Relaxed point defects in Si6C6H7 (Cc)

Each is one defect in a periodic cell, named by the atoms that it adds and removes. Nearby atoms may have rearranged, and its site needn't be the most stable one. Unless it was free, the lattice is the bulk crystal's, which may come from another functional.

One Si vacancy (C48H56Si47), relaxed in r2SCAN:
151
Lattice="-1.5082 0 10.638 12.9158 0 0.018 -19.3736 11.8516 -0.0269" pbc="T T T"
C 0.1 0.778 0.023
C 0.035 3.825 0.038
C -6.372 9.545 0.015
Si 8.287 2.313 0.237
H -5.038 4.719 0.235
Si -11.058 8.044 0.22
Si -11.114 11.092 0.225
H -3.148 2.278 0.427
H -9.582 8.066 0.439
H -9.631 11.092 0.427
Si 5.66 0.782 0.793
Si 5.681 3.855 0.778
Si -13.711 9.548 0.763
C -5.361 3.903 0.887
H 1.352 6.796 0.874
C -11.832 9.549 1.033
C 7.541 0.784 1.054
H -1.138 7.137 1.164
Si 3.047 2.32 1.331
Si -3.412 8.028 1.316
Si -16.336 11.086 1.307
H -7.811 5.084 1.377
C 4.93 2.329 1.599
C -1.558 8.048 1.61
C -14.454 11.089 1.568
H 2.704 4.729 1.712
Si 0.423 0.78 1.873
Si 0.415 3.855 1.863
H -5 4.16 1.881
H -3.963 6.78 1.926
Si -6.048 9.544 1.86
C 2.303 0.778 2.137
C -4.169 9.542 2.13
C 2.271 3.824 2.158
H -6.453 7.122 2.212
H -1.373 2.306 2.528
H -0.16 5.089 2.482
H -7.891 8.081 2.541
H -7.824 11.097 2.518
C -0.285 2.325 2.682
C -6.806 8.042 2.687
C -6.735 11.091 2.673
Si 7.895 0.758 2.906
Si -11.478 9.547 2.879
H 9.379 0.747 3.101
H -9.995 9.562 3.078
H -5.318 3.152 3.349
H -11.79 7.13 3.268
Si -1.156 8.019 3.436
Si -14.095 11.081 3.425
Si 5.289 2.305 3.452
C -12.213 8.039 3.714
C -12.213 11.077 3.687
C 7.148 2.24 3.765
H -7.954 4.718 3.811
Si 2.659 0.775 3.994
Si 2.681 3.835 3.984
H -1.718 6.778 4.045
Si -3.798 9.546 3.981
C -14.835 9.537 4.231
C 4.538 0.768 4.257
C 4.535 3.811 4.278
H -4.137 7.139 4.362
Si 0.037 2.322 4.528
Si -6.43 8.013 4.514
Si -6.418 11.085 4.524
H 2.129 5.085 4.592
C 1.915 2.323 4.797
C -4.574 8.041 4.809
C -17.455 11.085 4.77
H -0.382 4.744 4.882
H -6.998 6.773 5.127
H -1.744 0.775 5.19
H -1.815 3.774 5.214
H -8.217 9.558 5.182
C -0.654 0.777 5.342
C -7.128 9.542 5.333
C -0.728 3.821 5.355
Si -11.816 8.031 5.539
Si -11.87 11.073 5.543
Si 7.523 2.264 5.591
H -3.911 2.248 5.78
H -10.34 8.052 5.762
H -10.388 11.078 5.752
H -5.68 4.687 5.91
Si 4.897 0.767 6.114
Si 4.939 3.831 6.103
Si -14.468 9.541 6.082
H 0.592 6.78 6.186
C 6.775 0.746 6.388
C -6.117 3.791 6.371
C -12.59 9.535 6.351
H -1.897 7.129 6.489
Si 2.286 2.316 6.648
Si -4.168 8.026 6.636
Si -17.095 11.082 6.627
H -8.526 5.074 6.698
C 4.166 2.317 6.915
C -2.316 8.042 6.932
C -15.215 11.079 6.89
H 1.943 4.725 7.027
Si -0.334 0.78 7.193
Si -0.347 3.853 7.181
H -4.723 6.776 7.239
Si -6.807 9.542 7.18
C 1.545 0.775 7.456
C 1.508 3.82 7.472
H -7.218 7.122 7.535
C -4.928 9.539 7.45
H -0.92 5.088 7.797
H -8.581 11.097 7.841
H -2.131 2.305 7.854
H -8.653 8.085 7.865
C -1.042 2.323 8.002
C -7.567 8.044 8.007
C -7.492 11.09 7.992
Si 7.126 0.757 8.233
Si -5.722 3.81 8.192
Si -12.235 9.551 8.198
H 8.609 0.751 8.437
H -4.248 3.795 8.425
H -10.752 9.571 8.396
H -12.543 7.135 8.591
Si -14.854 11.081 8.746
Si 4.535 2.312 8.766
H -6.233 5.073 8.79
Si -1.912 8.018 8.759
C 6.417 2.307 9.027
C -12.968 8.044 9.035
C -12.975 11.079 9.013
H -8.73 4.722 9.126
Si 1.906 0.778 9.313
Si 1.916 3.833 9.297
Si -4.555 9.544 9.301
H -2.471 6.778 9.368
C 3.788 0.774 9.574
C 3.763 3.812 9.59
C -15.592 9.537 9.551
H -4.898 7.135 9.682
Si -0.719 2.323 9.849
Si -7.187 8.013 9.833
Si -7.171 11.087 9.843
H 1.363 5.084 9.903
C 1.159 2.322 10.118
C -5.331 8.04 10.128
C -18.207 11.087 10.089
H -1.119 4.745 10.202
H -7.769 6.782 10.448
H -2.498 0.774 10.51
H -2.559 3.789 10.532
H -8.969 9.563 10.504
